Relaxed structures: amorphous Si79Al13Y8 oxynitride with 50% N

A learned potential made each cell by melting and quenching, and DFT then relaxed it at 0 K.

A cell of the glass, with its volume free (Al5N30O29Si31Y3), relaxed in r2SCAN+rVV10:
98
Lattice="10.6626 0 0 0 10.6626 0 0 0 10.6626" pbc="T T T"
N 9.975 1.89 0.129
Si 2.985 4.759 0.241
O 1.251 5.064 0.416
N 4.817 0.866 0.6
Si 0.668 0.976 0.598
N 3.137 3.106 0.631
N 7.752 7.409 0.843
Si 6.322 8.4 0.752
Si 8.375 2.024 0.878
Si 6.8 5.993 0.962
N 5.297 6.966 1
O 9.812 8.861 0.953
N 7.73 0.427 1.054
O 9.544 4.873 1.21
Si 6.029 0.387 1.612
N 3.093 5.677 1.695
Si 8.918 10.004 1.772
O 10.295 0.263 1.924
N 1.711 1.199 1.991
N 5.897 9.403 2.017
Si 1.509 5.316 2.147
Si 2.559 2.634 2.236
Si 4.145 6.857 2.247
N 8.151 2.669 2.517
N 7.03 5.301 2.491
O 3.392 8.318 2.457
Al 8.661 4.438 2.644
O 1.442 3.805 2.687
O 0.653 6.462 2.778
Si 0.74 0.431 3.168
N 8.457 9.677 3.31
N 6.031 0.954 3.399
O 3.575 2.452 3.438
O 1.185 9.47 3.456
Al 6.618 9.77 3.659
Si 7.03 2.329 3.792
N 4.739 6.281 3.757
Si 2.81 9.054 3.812
Si 6.156 5.293 3.955
Al 0.615 7.628 4.055
O 9.197 4.648 4.332
O 3.606 10.338 4.318
O 0.285 1.176 4.447
Al 4.369 1.287 4.431
N 6.085 3.674 4.488
N 9.567 7.406 4.686
N 2.343 7.727 4.803
Si 8.656 8.869 4.756
Si 3.679 6.617 5.083
N 6.948 8.765 5.127
Si 8.904 5.962 5.259
O 7.501 2.064 5.447
N 7.054 6.033 5.397
O 2.97 5.316 5.721
Y 9.917 2.467 5.816
O 9.497 9.83 5.774
O 0.8 3.818 5.975
Si 6.138 2.985 6.133
Si 6.223 7.578 6.059
N 4.676 2.002 6.247
N 4.582 7.425 6.24
Si 1.873 4.652 6.787
N 9.075 5.652 6.981
Si 7.359 5.629 7.19
O 1.915 1.349 7.266
Si 3.37 2.136 7.435
Si 9.447 9.518 7.382
N 6.638 4.063 7.529
Y 2.638 7.668 7.485
O 10.231 8.058 7.489
O 7.8 9.774 7.588
O 2.89 3.668 7.653
N 1.194 5.944 7.657
N 6.866 7.239 7.669
O 9.35 2.174 7.842
Si 10.3 6.477 7.964
O 2.448 9.691 8.023
O 10.499 10.542 8.023
Si 1.376 0.209 8.358
Si 7.203 8.663 8.653
O 3.818 1.453 8.907
Si 9.42 2.669 9.332
O 10.319 4.039 9.307
O 3.709 7.788 9.327
Si 6.647 3.878 9.359
O 8.665 8.691 9.39
O 3.744 5.304 9.66
O 5.301 3.16 9.76
Al 4.94 6.605 9.776
N 9.988 6.557 9.752
N 6.017 8.897 9.82
Y 3.756 9.88 9.887
N 1.57 0.34 10.04
N 6.569 5.452 9.998
N 7.886 2.942 10.1
Si 4.261 2.147 10.38
Si 10.344 5.095 10.504
Si 9.138 7.771 10.614

A cell of the glass, with its volume free (Al5N30O31Si32Y3), relaxed in r2SCAN+rVV10:
101
Lattice="10.5962 0 0 0 10.5962 0 0 0 10.5962" pbc="T T T"
N 6.231 1.879 0.146
N 0.826 0.21 0.191
N 0.736 3.017 0.243
Si 10.051 4.327 0.424
Al 9.036 9.812 0.429
Si 4.097 4.97 0.559
N 3.7 6.674 0.61
N 8.986 1.07 0.788
O 7.085 6.624 0.773
O 5.603 4.59 1.157
Si 10.54 7.053 1.186
N 3.379 1.21 1.378
Si 7.464 1.363 1.48
Si 5.024 1.493 1.453
Y 6.027 8.722 1.622
O 8.178 9.193 1.875
N 3.239 4.649 1.985
Si 6.495 5.677 1.975
Si 2.806 6.325 2.049
N 6.133 0.354 2.101
O 10.038 4.246 2.083
N 1.299 7.107 2.163
Al 1.917 2.096 2.265
O 9.378 6.67 2.315
O 7.576 2.558 2.505
O 5.089 2.621 2.778
O 5.637 6.742 2.844
N 7.487 4.898 3.028
Si 9.14 5.201 3.048
O 10.276 9.338 3.1
Si 3.928 3.825 3.379
Si 8.687 9.348 3.446
N 1.032 1.129 3.558
Si 6.697 3.418 3.626
N 3.144 6.77 3.682
O 4.898 8.861 3.652
N 2.531 3.075 3.786
Si 1.65 7.613 3.793
O 2.052 9.182 3.891
Si 0.744 10.17 4.034
O 8.357 0.218 4.109
Si 4.684 7.321 4.087
Y 4.676 0.272 4.268
N 5.252 4.298 4.384
O 8.098 8.183 4.351
O 9.421 4.959 4.668
Si 1.946 1.895 4.839
O 0.538 7.173 4.944
N 7.567 2.721 5.027
O 3.108 0.96 5.417
Si 7.726 1.018 5.397
O 0.238 10.022 5.537
Si 8.375 4.08 5.74
N 5.039 6.869 5.685
Si 5.585 5.209 5.837
N 6.294 0.259 5.862
O 1.038 2.396 6.085
O 1.255 5.007 6.103
Y 8.632 7.075 6.068
N 7.248 5.257 6.151
Si 1.103 6.592 6.43
O 2.487 7.39 6.485
O 8.926 0.971 6.649
O 4.224 9.239 6.727
Si 0.615 3.733 6.86
Si 4.03 7.606 6.913
N 9.469 3.605 6.999
Al 10.1 10.135 7.04
O 4.613 4.638 7.056
Si 5.622 9.983 7.137
O 8.805 8.976 7.291
N 10.571 6.803 7.636
O 6.422 8.61 7.634
Si 8.944 2.198 7.839
O 1.258 3.809 8.336
O 0.512 9.72 8.341
O 5.451 0.291 8.492
N 7.436 2.144 8.524
N 4.135 6.926 8.502
Si 7.763 8.684 8.537
Si 4.596 5.227 8.573
O 10.069 1.662 8.874
N 8.274 7.08 9.035
Si 10.031 6.919 9.202
Si 6.746 0.8 9.336
O 2.697 1.723 9.322
N 6.145 5.025 9.261
Si 2.14 3.201 9.531
N 3.546 4.288 9.7
N 7.742 9.962 9.663
Al 6.94 3.399 9.761
Si 0.959 9.392 9.834
Si 7.491 5.828 9.92
Si 3.847 7.909 9.957
N 2.619 9.104 9.995
N 8.436 4.384 10.343
O 5.173 8.743 10.34
Al 2.701 0.384 10.458
Si 10.408 1.515 10.502
N 0.008 5.883 10.507
N 10.279 8.323 10.506

A cell of the glass, with its volume free (Al6N31O31Si32Y3), relaxed in r2SCAN+rVV10:
103
Lattice="10.8137 0 0 0 10.8137 0 0 0 10.8137" pbc="T T T"
Si 6.753 6.142 0.137
O 1.08 3.515 0.167
O 1.94 1.075 0.292
Si 2.24 6.659 0.262
N 7.469 9.681 0.312
O 3.064 5.228 0.478
N 8.355 5.717 0.484
Si 6.057 1.891 0.656
N 4.357 2.486 0.653
N 0.603 6.2 0.709
Si 8.621 4.035 0.78
Si 3.515 0.923 0.904
Si 4.312 4.253 0.973
Si 8.933 9.174 0.996
N 10.213 10.498 1.046
N 7.197 3.175 1.146
O 6.187 7.307 1.055
Y 4.577 8.993 1.107
Si 0.698 4.61 1.287
O 2.734 7.797 1.324
N 9.963 4.134 1.833
N 6.348 1.087 2.136
N 3.314 10.742 2.33
N 8.648 8.382 2.542
Si 10.233 0.593 2.59
O 1.689 4.531 2.592
O 0.556 1.841 2.695
Si 7.394 2.375 2.675
N 4.423 4.372 2.681
Al 6.929 7.662 2.656
N 8.992 1.833 2.971
Si 10.233 3 3.062
N 5.734 9.022 3.087
Y 1.691 9.008 3.288
Si 6.293 10.63 3.289
Al 2.96 3.601 3.643
N 7.01 3.68 3.723
Si 5.674 4.762 3.747
O 6.131 6.369 3.651
N 10.508 10.164 3.709
O 7.825 10.545 3.745
Al 2.113 5.946 3.861
O 3.096 7.362 3.942
Si 9.001 9.422 3.902
Si 3.597 0.467 3.952
O 0.536 6.739 4.025
O 3.007 1.957 4.074
N 5.266 0.527 4.466
N 10.281 3.994 4.453
Al 8.287 4.344 4.761
N 8.698 6.148 4.8
O 2.52 4.688 4.905
Si 10.392 5.751 4.876
Y 4.784 8.097 4.924
N 2.987 9.993 4.984
O 5.141 4.651 5.316
N 8.671 8.882 5.537
Si 8.155 7.306 5.872
Si 5.766 0.769 6.06
N 7.456 0.545 6.188
Si 10.323 3.684 6.249
N 8.61 3.435 6.273
O 6.558 7.464 6.432
N 10.785 5.311 6.483
O 3.351 2.974 6.601
Si 4.807 3.677 6.579
N 5.938 2.396 6.683
Si 3.17 10.238 6.679
Si 7.676 2.156 6.776
Si 8.45 10.119 6.79
O 4.783 10.591 6.935
N 0.403 2.439 7.01
O 2.284 0.652 7.232
O 9.966 10.668 7.152
Si 2.121 2.256 7.341
O 8.718 7.051 7.43
O 2.952 8.921 7.604
Al 10.411 6.484 7.797
O 0.637 7.829 7.791
Si 10.251 1.267 7.939
O 4.867 4.723 7.868
Al 7.237 7.764 8.127
N 8.635 1.755 8.173
N 7.598 9.574 8.29
Si 1.809 8.393 8.727
O 2.347 2.706 8.897
O 7.098 3.839 8.871
Si 5.879 4.856 9.08
O 6.586 6.497 9.231
O 10.076 5.816 9.323
Si 7.942 2.546 9.446
N 0.168 1.171 9.476
O 2.547 7.114 9.539
Si 7.318 10.493 9.727
N 1.357 9.413 9.936
N 6.84 1.327 10.004
Si 1.339 2.262 10.062
O 9.148 3.189 10.303
Si 0.549 10.65 10.538
N 5.539 4.943 10.735
Si 9.883 6.507 10.739
O 9.556 8.08 10.742
O 4.466 10.801 10.794

A cell of the glass, with its volume free (Al5N31O31Si32Y4), relaxed in r2SCAN+rVV10:
103
Lattice="10.8474 0 0 0 10.8474 0 0 0 10.8474" pbc="T T T"
Si 2.727 2.527 0.004
O 1.247 1.917 0.233
Si 5.611 10.205 0.287
O 9.071 4.864 0.408
O 5.475 6.213 0.476
N 0.945 6.776 0.614
O 6.093 8.593 0.66
N 0.501 9.583 0.665
Si 4.773 4.81 0.873
Si 1.837 5.251 0.996
N 3.604 2.053 1.328
O 5.367 0.263 1.542
Al 5.498 2.172 1.552
O 3.36 5.423 1.56
Si 0.344 8.14 1.585
Si 0.64 2.472 1.67
N 9.785 2.57 1.681
Si 9.863 4.294 1.731
N 0.762 4.215 1.791
O 9.589 7.995 2.088
O 5.354 4.079 2.234
Al 0.548 10.614 2.27
Al 6.33 8.116 2.447
N 9.546 -0.001 2.463
N 7.135 2.024 2.481
Si 8.816 1.525 2.59
Si 3.019 1.233 2.697
N 1.321 1.369 2.776
O 6.759 6.436 3.031
O 7.529 9.226 2.995
Si 9.144 9.311 2.995
N 9.446 5.096 3.137
N 0.838 8.945 3.085
O 3.156 10.472 3.121
O 5.213 8.903 3.51
Al 5.626 5.079 3.58
O 4.094 1.971 3.719
Si 8.045 5.621 3.863
Si 7.286 2.597 4.099
O 8.832 2.009 4.236
N 1.293 6.485 4.176
Si 3.938 9.575 4.236
O 4.315 5.828 4.32
N 7.038 4.301 4.478
Si 1.383 8.197 4.47
Al 10.451 5.771 4.595
O 9.259 9.341 4.683
Si 2.877 6.361 4.784
N 3.094 8.168 4.841
Y 6.834 10.261 4.913
N 8.737 6.57 5.056
Si 4.693 1.587 5.176
N 6.382 1.824 5.311
N 4.537 10.694 5.447
O 6.557 8.279 5.836
N 0.733 8.636 6.038
Si 9.923 9.043 6.139
O 0.02 5.196 6.184
N 3.817 2.449 6.328
Si 7.743 7.174 6.281
N 2.882 5.585 6.374
O 6.684 6.028 6.848
Y 4.816 7.341 6.814
Y 6.724 3.804 6.91
Si 3.32 3.881 7.018
Si 1.282 5.333 7.125
N 9.78 10.416 7.134
N 8.814 8.16 7.173
O 1.518 0.102 7.286
O 10.28 2.201 7.471
Si 1.575 9.21 7.48
Y 3.824 0.504 7.704
Si 0.005 0.707 7.746
N 1.798 3.767 7.737
N 3.256 9.021 7.739
O 7.27 10.453 7.925
O 4.618 4.203 8.103
Si 8.646 9.554 8.143
N 5.907 1.893 8.395
N 8.37 4.2 8.554
Si 9.462 2.906 8.738
N 1.004 5.943 8.748
N 0.772 8.703 8.938
Si 7.118 0.894 8.987
N 5.32 7.762 8.959
O 8.535 1.644 9.239
Si 4.927 2.97 9.244
Si 1.226 4.27 9.247
O 0.144 0.462 9.348
Si 3.909 8.597 9.275
O 3.464 2.089 9.398
O 10.682 3.518 9.619
O 9.15 9.518 9.682
Si 1.336 7.278 9.783
Si 8.369 5.275 9.859
N 7.733 6.746 9.876
Si 10.764 9.818 9.975
O 2.915 7.616 10.077
O 4.324 10.017 10.063
O 6.797 0.098 10.346
Si 6.227 7.223 10.262
N 2.35 4.228 10.493
N 5.336 3.519 10.744

A cell of the glass, with its volume free (Al5N30O31Si32Y3), relaxed in r2SCAN+rVV10:
101
Lattice="10.7825 0 0 0 10.7825 0 0 0 10.7825" pbc="T T T"
N 9.835 7.388 0.007
Si 8.336 6.694 0.41
Si 4.766 5.585 0.51
O 5.977 9.518 0.583
Si 6.509 0.289 0.745
O 3.579 4.345 0.656
Si 6.24 7.942 0.688
Si 10.054 8.925 0.724
O 1.322 1.195 0.801
O 5.302 1.309 0.892
N 8.734 5.142 0.911
Si 2.018 10.56 0.94
N 6.009 4.355 0.964
Y 0.165 5.662 0.954
Al 4.838 2.92 1.09
O 1.052 3.624 1.128
N 0.8 9.455 1.404
Si 7.637 4.081 1.548
N 4.944 7.056 1.463
O 8.189 2.531 1.669
O 7.497 7.452 1.722
Si 2.521 3.723 1.832
O 9.332 9.098 2.205
O 3.085 10.63 2.178
N 7.293 0.2 2.378
N 3.574 2.561 2.378
O 0.398 6.788 2.673
Si 8.535 1.347 2.79
O 2.39 4.999 2.821
Si 10.647 9.863 2.806
Si 4.329 7.633 2.981
O 2.797 8.101 2.965
N 10.174 0.708 3.061
Si 3.644 1.031 3.116
O 7.578 4.412 3.238
O 5.555 8.747 3.388
Y 6.762 6.506 3.638
Si 1.357 7.635 3.585
Si 6.304 10.278 3.676
O 5.063 0.541 3.752
N 4.533 6.294 4.035
Si 3.156 5.366 4.225
N 0.518 9.027 4.164
N 8.756 2.183 4.342
O 2.734 1.215 4.447
Si 10.413 1.514 4.584
Si 8.284 3.767 4.623
O 1.951 6.502 4.785
N 0.783 2.787 5.047
O 3.174 4.005 5.114
O 8.149 7.077 5.1
O 7.132 10.173 5.056
N 9.643 4.728 5.221
Si 2.47 2.498 5.398
N 10.627 0.319 5.788
N 7.226 4.496 5.771
Si 0.026 9.361 5.753
Si 8.524 5.802 5.947
Si 0.007 3.859 6.158
O 9.405 8.98 6.521
Al 1.702 6.659 6.553
O 0.894 8.225 6.591
Al 7.83 9.786 6.635
N 3.076 2.023 6.93
N 0.849 5.063 7.062
N 10.157 2.679 7.3
Si 10.37 0.91 7.394
Si 7.037 4.549 7.462
O 5.783 0.987 7.557
O 8.368 5.92 7.601
N 3.142 6.655 7.612
O 7.036 8.684 7.676
Si 4.13 0.902 7.778
N 5.932 5.734 7.824
N 8.581 0.507 7.892
O 3.443 10.228 7.861
O 4.015 4.108 8.265
Si 4.343 5.677 8.266
N 0.637 10.705 8.316
Si 7.093 1.434 8.447
Si 3.017 2.876 8.449
N 7.565 3.174 8.377
Al 6.939 7.151 8.364
Y 10.31 8.512 8.641
Si 0.844 4.656 8.715
Si 9.318 3.136 8.763
Si 2.108 9.986 8.869
O 3.929 1.735 9.204
N 1.581 3.217 9.202
Si 2.614 7.014 9.225
N 1.693 8.381 9.236
O 10.058 4.534 9.258
Si 8.932 0.495 9.74
O 1.409 5.873 9.688
N 9.753 1.99 9.936
N 4.128 6.336 9.868
N 7.256 0.793 10.051
N 7.007 7.119 10.182
N 9.468 9.856 10.28
O 2.786 10.354 10.325
Al 0.667 2.37 10.588

A cell of the glass, with its volume free (Al5N30O29Si31Y3), relaxed in r2SCAN+rVV10:
98
Lattice="10.6626 0 0 0 10.6626 0 0 0 10.6626" pbc="T T T"
O 0.731 7.912 0.186
O 1.373 4.692 0.459
Si 6.078 4.693 0.504
O 5.25 3.287 0.578
Al 8.137 2.633 0.86
Si 0.726 3.238 0.859
N 3.546 8.389 0.913
Si 2.622 1.001 1.037
Si 3.792 6.739 1.015
Al 4.843 9.722 0.98
N 5.383 6.176 1.127
N 7.868 7.006 1.174
O 7.459 4.258 1.304
Al 8.933 5.404 1.309
N 1.437 10.397 1.265
N 9.808 3.39 1.418
Al 1.795 8.591 1.403
N 4.228 0.73 1.497
Si 5.369 2.019 1.712
N 7.024 1.467 1.76
N 1.829 2.353 1.841
N 9.46 0.24 1.953
Si 6.463 7.31 2.021
N 5.984 8.949 2.239
O 2.857 6.193 2.269
Si 0.24 10.306 2.606
N 0.425 8.577 2.896
Si 8.216 0.879 2.955
O 4.882 2.841 3.045
N 9.236 5.223 3.124
Si 9.674 3.551 3.173
Si 1.569 2.14 3.547
O 6.646 6.605 3.474
O 8.718 2.333 3.649
Si 6.154 9.799 3.719
N 0.924 0.545 3.848
O 5.189 0.447 3.856
Si 2.822 6.173 3.933
Si 10.474 7.346 3.858
N 0.513 3.442 3.99
Si 7.983 5.909 4.023
N 7.69 10.471 4.215
Si 4.611 1.873 4.323
N 1.066 6.354 4.334
O 3.924 7.24 4.422
N 2.888 1.735 4.653
N 8.953 7.217 4.695
N 2.844 4.702 4.791
O 3.256 9.586 4.845
Si 2.181 0.115 4.918
Si 1.149 4.732 4.932
O 7.349 4.701 4.92
N 5.916 9.033 5.245
Si 4.31 8.459 5.469
N 5.228 2.533 5.709
Si 7.272 10.033 5.91
Si 8.508 7.318 6.337
O 1.392 10.405 6.287
Si 6.6 4.814 6.355
O 0.664 4.541 6.504
Y 3.454 3.556 6.555
O 7.166 6.381 6.726
O 5.054 5.109 6.835
N 8.265 8.915 6.855
N 7.039 0.607 7.048
Si 6.17 2.07 6.989
O 4.121 7.97 6.983
O 9.691 6.554 7.132
N 7.141 3.505 7.298
O 1.913 1.903 7.62
Si 1.869 0.192 7.731
Si 10.48 5.271 7.702
O 3.435 10.496 8.02
O 9.426 4.197 8.323
Y 5.261 6.811 8.279
N 5.323 1.873 8.486
Si 8.235 8.893 8.574
Si 7.867 3.861 8.77
N 0.924 6.078 8.781
O 2.54 3.942 8.865
O 0.824 10.54 8.852
Al 6.859 0.772 9.003
Si 4.278 0.733 9.123
O 9.748 8.385 9.09
Si 1.955 2.411 9.169
N 7.109 7.806 9.158
O 8.206 10.336 9.378
N 6.864 5.115 9.636
O 7.895 2.461 9.729
Si 2.033 5.246 9.745
Si 10.542 7.078 9.771
O 5.39 10.417 9.93
N 2.97 1.418 10.042
O 0.588 2.493 10.042
N 9.382 5.988 10.241
O 3.368 6.078 10.155
Si 7.782 6.646 10.171
Y 10.236 10.184 10.454
